Relaxed structures: R-3m NaHoS2(0001) on Cmc21 Cs2S3(110)

4 cells of NaHoS2(0001) on 1 of Cs2S3(110), with [1-100] along [1-10]; the film is strained by +1.5% and −1.8% in the plane and +0.2% along its normal. The learned potential PET-MAD placed the film on the substrate, for up to three pairs of terminations. DFT then relaxed up to 6 Å on each side of the interface, with the rest of the substrate held and the rest of the film rigid, and the same atoms of each slab alone.

The interface (12 Cs, 12 Ho, 12 Na and 42 S atoms), relaxed in r2SCAN+rVV10:
78
Lattice="6.6857 0 0 0 7.9851 0 0 0 51.84" pbc="T T F"
Cs 0.327 7.778 6.509
S 3.654 6.792 6.552
S 2.501 5.604 7.799
Cs 3.464 1.892 8.364
S 0.123 2.611 8.756
S 1.966 6.726 9.473
Cs 5.32 5.738 9.63
S 6.192 1.475 10.392
S 4.85 2.646 11.487
Cs 1.508 3.948 11.785
Cs 2.72 7.94 12.633
S 6.064 6.638 12.931
S 4.734 5.485 14.044
Cs 5.689 1.725 14.713
S 2.371 2.646 15.027
S 4.143 6.638 15.674
Cs 0.825 5.717 15.988
S 1.78 1.493 16.657
S 0.45 2.646 17.77
Cs 3.794 3.948 18.068
Cs 5.006 7.94 18.916
S 1.669 6.676 19.244
S 0.337 5.504 20.36
Cs 1.149 1.781 21.073
S 4.529 2.731 21.249
S 6.444 6.623 22.016
Cs 3.119 5.816 22.282
S 4.008 1.557 22.86
S 2.748 2.669 24.123
Cs 6.118 3.134 24.998
Na 2.749 0.865 26.201
Na 2.798 4.736 26.238
S 4.991 0.87 27.718
S 1.632 2.842 27.747
S 4.995 4.835 27.747
S 1.657 6.811 27.669
Ho 0.531 0.831 29.209
Ho 0.541 4.844 29.24
Ho 3.906 6.844 29.212
Ho 3.91 2.836 29.259
S 2.782 0.836 30.732
S 6.154 2.834 30.746
S 2.793 4.851 30.74
S 6.145 6.838 30.734
Na 5.035 0.845 32.518
Na 1.692 2.841 32.518
Na 5.035 4.837 32.518
Na 1.692 6.834 32.518
S 0.565 0.845 34.292
S 3.908 2.841 34.292
S 0.565 4.837 34.292
S 3.908 6.834 34.292
Ho 2.806 0.845 35.801
Ho 6.149 2.841 35.801
Ho 2.806 4.837 35.801
Ho 6.149 6.834 35.801
S 5.048 0.844 37.31
S 1.705 2.841 37.31
S 5.048 4.837 37.31
S 1.705 6.833 37.31
Na 0.578 0.845 39.084
Na 3.921 2.841 39.084
Na 0.578 4.837 39.084
Na 3.921 6.834 39.084
S 2.833 0.845 40.867
S 6.137 2.841 40.861
S 2.833 4.838 40.867
S 6.137 6.833 40.861
Ho 5.08 0.841 42.408
Ho 1.697 2.839 42.369
Ho 5.08 4.833 42.408
Ho 1.697 6.831 42.369
S 0.62 0.845 43.892
S 3.956 2.84 43.944
S 0.62 4.837 43.892
S 3.956 6.833 43.944
Na 2.848 0.843 45.306
Na 2.848 4.836 45.306

The strained slab of R-3m NaHoS2(0001) alone (12 Ho, 12 Na and 24 S atoms), relaxed in r2SCAN+rVV10:
48
Lattice="6.6857 0 0 0 7.9851 0 0 0 33.6" pbc="T T F"
Na 2.761 0.843 7.326
Na 2.761 4.835 7.326
S 4.99 0.843 8.736
S 1.646 2.839 8.685
S 4.99 4.836 8.736
S 1.646 6.832 8.685
Ho 0.527 0.843 10.208
Ho 3.914 2.839 10.236
Ho 0.527 4.835 10.208
Ho 3.914 6.831 10.236
S 2.779 0.843 11.729
S 6.157 2.839 11.73
S 2.779 4.836 11.729
S 6.157 6.832 11.73
Na 5.034 0.844 13.516
Na 1.691 2.84 13.516
Na 5.034 4.837 13.516
Na 1.691 6.833 13.516
S 0.564 0.844 15.29
S 3.907 2.84 15.29
S 0.564 4.837 15.29
S 3.907 6.833 15.29
Ho 2.804 0.844 16.799
Ho 6.147 2.84 16.799
Ho 2.804 4.837 16.799
Ho 6.147 6.833 16.799
S 5.047 0.844 18.308
S 1.704 2.84 18.308
S 5.047 4.836 18.308
S 1.704 6.832 18.308
Na 0.577 0.844 20.081
Na 3.92 2.84 20.081
Na 0.577 4.837 20.081
Na 3.92 6.833 20.081
S 2.832 0.845 21.865
S 6.136 2.84 21.859
S 2.832 4.837 21.865
S 6.136 6.833 21.859
Ho 5.079 0.84 23.405
Ho 1.695 2.838 23.367
Ho 5.079 4.833 23.405
Ho 1.695 6.83 23.367
S 0.619 0.844 24.889
S 3.955 2.839 24.941
S 0.619 4.837 24.889
S 3.955 6.832 24.941
Na 2.847 0.843 26.304
Na 2.847 4.835 26.304
